Relaxed structures: BaLaSb

One point defect at a time was put into BaLaSb: La interstitial; H interstitial; N interstitial. The perfect cell has 30 atoms. Its lattice was held, and the atoms relaxed.

A neutral La interstitial in BaLaSb (I4/mmm), 30-atom cell, relaxed in r2SCAN:
{"group": "I-4", "cell": {"a": 11.185, "c": 18.532}, "sites": [["Ba", "4f", 0, 0.5, 0.5707], ["Ba", "8g", 0.1021, 0.2032, 0.4281], ["Ba", "8g", 0.1149, 0.2194, 0.0817], ["La", "2a", 0, 0, 0], ["La", "4e", 0, 0, 0.2434], ["La", "8g", 0.0973, 0.7034, 0.2492], ["La", "8g", 0.1098, 0.6928, 0.7451], ["Sb", "4f", 0, 0.5, 0.1262], ["Sb", "8g", 0.0919, 0.1953, 0.6251], ["Sb", "8g", 0.0957, 0.198, 0.8797]]}

A neutral La interstitial in BaLaSb (I4/mmm), 30-atom cell, relaxed in PBEsol:
{"group": "I-4", "cell": {"a": 10.925, "c": 18.338}, "sites": [["Ba", "4f", 0, 0.5, 0.5693], ["Ba", "8g", 0.1015, 0.2039, 0.4297], ["Ba", "8g", 0.1161, 0.2203, 0.0816], ["La", "2a", 0, 0, 0], ["La", "4e", 0, 0, 0.2429], ["La", "8g", 0.0973, 0.7041, 0.2499], ["La", "8g", 0.1096, 0.6935, 0.7455], ["Sb", "4f", 0, 0.5, 0.1271], ["Sb", "8g", 0.0905, 0.1947, 0.6257], ["Sb", "8g", 0.0959, 0.198, 0.8801]]}

A neutral H interstitial in BaLaSb (I4/mmm), 30-atom cell, relaxed in r2SCAN:
{"group": "I4", "cell": {"a": 11.185, "c": 18.532}, "sites": [["Ba", "2a", 0, 0, 0.177], ["Ba", "2a", 0, 0, 0.8204], ["Ba", "8c", 0.1001, 0.7001, 0.3198], ["Ba", "8c", 0.1003, 0.6999, 0.676], ["H", "2a", 0, 0, 0.9683], ["La", "4b", 0, 0.5, 0.4976], ["La", "8c", 0.0958, 0.2033, 0.4979], ["La", "8c", 0.0992, 0.2, 0.9966], ["Sb", "2a", 0, 0, 0.3724], ["Sb", "2a", 0, 0, 0.624], ["Sb", "8c", 0.0999, 0.7008, 0.124], ["Sb", "8c", 0.1002, 0.6997, 0.8714]]}

A neutral H interstitial in BaLaSb (I4/mmm), 30-atom cell, relaxed in PBEsol:
{"group": "I4", "cell": {"a": 10.925, "c": 18.338}, "sites": [["Ba", "2a", 0, 0, 0.1775], ["Ba", "2a", 0, 0, 0.8208], ["Ba", "8c", 0.1002, 0.7003, 0.6769], ["Ba", "8c", 0.1002, 0.7006, 0.3184], ["H", "2a", 0, 0, 0.9726], ["La", "4b", 0, 0.5, 0.498], ["La", "8c", 0.0946, 0.2045, 0.4978], ["La", "8c", 0.1005, 0.2012, 0.9962], ["Sb", "2a", 0, 0, 0.3727], ["Sb", "2a", 0, 0, 0.6236], ["Sb", "8c", 0.0996, 0.7011, 0.1235], ["Sb", "8c", 0.1, 0.699, 0.8714]]}

A neutral N interstitial in BaLaSb (I4/mmm), 30-atom cell, relaxed in r2SCAN:
{"group": "I4/m", "cell": {"a": 11.185, "c": 18.532}, "sites": [["Ba", "4e", 0, 0, 0.3283], ["Ba", "16i", 0.0995, 0.7015, 0.1786], ["La", "4c", 0, 0.5, 0], ["La", "8h", 0.0927, 0.2099, 0], ["La", "8h", 0.0974, 0.1981, 0.5], ["N", "2b", 0, 0, 0.5], ["Sb", "4e", 0, 0, 0.1258], ["Sb", "16i", 0.0994, 0.6999, 0.3732]]}

A neutral N interstitial in BaLaSb (I4/mmm), 30-atom cell, relaxed in PBEsol:
{"group": "I4/m", "cell": {"a": 10.925, "c": 18.338}, "sites": [["Ba", "4e", 0, 0, 0.3278], ["Ba", "16i", 0.0998, 0.7017, 0.1796], ["La", "4c", 0, 0.5, 0], ["La", "8h", 0.0937, 0.2101, 0], ["La", "8h", 0.0983, 0.1997, 0.5], ["N", "2b", 0, 0, 0.5], ["Sb", "4e", 0, 0, 0.1247], ["Sb", "16i", 0.0992, 0.6991, 0.3733]]}
